Relaxed structures from a DFT study of the etch step (*O)(*Si)(*SiH)SiF + HF(g) → (*O)(*SiH)SiF2 + *SiH (HF breaking the Si-Si back bond; O inserted in one of its back bonds) on Si(100)-(2×1), with one H on each dimer atom

They can include metastable forms and reference structures, such as a clean host or a free molecule. Learned potentials proposed many of the starting structures, and made any amorphous part.

A slab (F2H24OSi56), relaxed in r2SCAN+rVV10 with the first 32 atoms held:
83
Lattice="10.8715 0 0 0 10.8715 0 0 0 25" pbc="T T F"
H 0.806 0.806 6.005
H 6.239 0.804 6
H 1.912 1.912 6.005
H 7.35 1.914 6
H 3.524 3.524 6.005
H 8.957 3.522 6
H 4.63 4.63 6.005
H 10.068 4.632 6
H 0.804 6.239 6
H 6.242 6.242 6.005
H 7.348 7.348 6.005
H 1.914 7.35 6
H 3.522 8.957 6
H 8.959 8.959 6.005
H 4.632 10.068 6
H 10.066 10.066 6.005
Si 0 0 6.928
Si 5.436 0 6.928
Si 2.718 2.718 6.928
Si 8.154 2.718 6.928
Si 0 5.436 6.928
Si 5.436 5.436 6.928
Si 2.718 8.154 6.928
Si 8.154 8.154 6.928
Si 4.077 1.359 8.287
Si 9.513 1.359 8.287
Si 1.359 4.077 8.287
Si 6.795 4.077 8.287
Si 4.077 6.795 8.287
Si 9.513 6.795 8.287
Si 1.359 9.513 8.287
Si 6.795 9.513 8.287
Si 8.129 0.022 9.642
Si 5.453 2.697 9.644
Si 10.856 2.739 9.642
Si 8.171 5.415 9.631
Si 2.696 5.457 9.645
Si 0.03 8.121 9.64
Si 5.41 8.179 9.647
Si 2.737 10.859 9.655
Si 1.369 1.384 10.947
Si 4.084 4.089 10.926
Si 6.805 6.799 10.912
Si 9.52 9.505 10.901
Si 6.781 1.354 11.079
Si 9.499 4.069 11.055
Si 1.356 6.778 11.091
Si 4.069 9.511 11.091
Si 5.469 5.427 12.232
Si 8.166 8.155 12.228
Si 0.01 10.852 12.218
Si 2.731 2.763 12.284
Si 5.421 0.007 12.496
Si 8.159 2.706 12.459
Si 10.825 5.43 12.466
Si 2.714 8.141 12.493
Si 9.54 1.216 13.682
Si 1.255 3.91 13.73
Si 6.77 4.152 13.719
Si 4.231 6.759 13.704
Si 9.438 6.879 13.735
Si 6.877 9.44 13.707
Si 1.282 9.58 13.727
Si 3.997 1.453 13.761
Si 0.406 2.103 14.937
Si 5.995 7.667 14.938
Si 8.644 10.339 14.938
Si 2.193 0.497 14.953
Si 5.056 3.174 14.987
O 2.018 4.735 14.989
Si 7.672 5.944 14.962
Si 10.366 8.66 14.958
Si 3.616 5.078 15.207
H 0.792 5.269 16.014
H 2.56 0.117 16.349
H 0.037 2.545 16.312
H 5.514 2.738 16.339
H 5.575 8.048 16.317
H 8.266 10.757 16.319
F 10.825 5.508 16.374
H 8.026 5.563 16.356
H 10.744 8.308 16.353
F 3.695 5.597 16.718

A slab (F2H24OSi56), relaxed in r2SCAN+rVV10 with the first 32 atoms held:
83
Lattice="10.8715 0 0 0 10.8715 0 0 0 25" pbc="T T F"
H 0.806 0.806 6.006
H 6.239 0.804 6
H 1.912 1.912 6.006
H 7.35 1.914 6
H 3.524 3.524 6.006
H 8.957 3.522 6
H 4.63 4.63 6.006
H 10.068 4.632 6
H 0.804 6.239 6
H 6.242 6.242 6.006
H 7.348 7.348 6.006
H 1.914 7.35 6
H 3.522 8.957 6
H 8.959 8.959 6.006
H 4.632 10.068 6
H 10.066 10.066 6.006
Si 0 0 6.928
Si 5.436 0 6.928
Si 2.718 2.718 6.928
Si 8.154 2.718 6.928
Si 0 5.436 6.928
Si 5.436 5.436 6.928
Si 2.718 8.154 6.928
Si 8.154 8.154 6.928
Si 4.077 1.359 8.287
Si 9.513 1.359 8.287
Si 1.359 4.077 8.287
Si 6.795 4.077 8.287
Si 4.077 6.795 8.287
Si 9.513 6.795 8.287
Si 1.359 9.513 8.287
Si 6.795 9.513 8.287
Si 2.728 0.008 9.629
Si 8.128 0.024 9.641
Si 5.452 2.698 9.645
Si 2.692 5.457 9.646
Si 0.029 8.116 9.641
Si 5.422 8.162 9.637
Si 10.854 2.743 9.652
Si 8.183 5.409 9.658
Si 1.362 1.378 10.949
Si 4.063 4.072 10.927
Si 6.779 6.768 10.942
Si 9.508 9.495 10.896
Si 4.083 9.545 11.011
Si 6.791 1.367 11.079
Si 9.54 4.081 11.106
Si 1.364 6.785 11.096
Si 8.161 8.133 12.225
Si 10.852 10.859 12.209
Si 2.739 2.731 12.293
Si 5.39 5.419 12.273
Si 2.724 8.232 12.394
Si 8.145 2.731 12.477
Si 5.438 10.843 12.451
Si 0.039 5.42 12.552
Si 4.186 6.897 13.64
Si 9.522 1.223 13.685
Si 4.004 1.361 13.723
Si 6.708 4.15 13.746
Si 9.428 6.855 13.735
Si 6.881 9.426 13.701
Si 1.264 9.576 13.689
Si 1.366 3.868 13.834
H 3.268 6.171 14.531
Si 2.184 0.452 14.946
Si 0.398 2.067 14.949
Si 5.957 7.687 14.944
Si 10.362 8.648 14.933
Si 8.643 10.333 14.932
Si 5.225 2.866 15.048
Si 7.628 5.953 14.963
O 2.269 4.45 15.112
H 5.965 2.146 16.127
Si 3.49 4.036 16.094
H 2.564 0.045 16.329
H 0.026 2.48 16.332
H 5.548 8.083 16.321
H 10.759 8.287 16.325
H 8.266 10.734 16.319
H 8.003 5.581 16.358
F 3.96 5.346 16.855
F 2.899 3.083 17.221
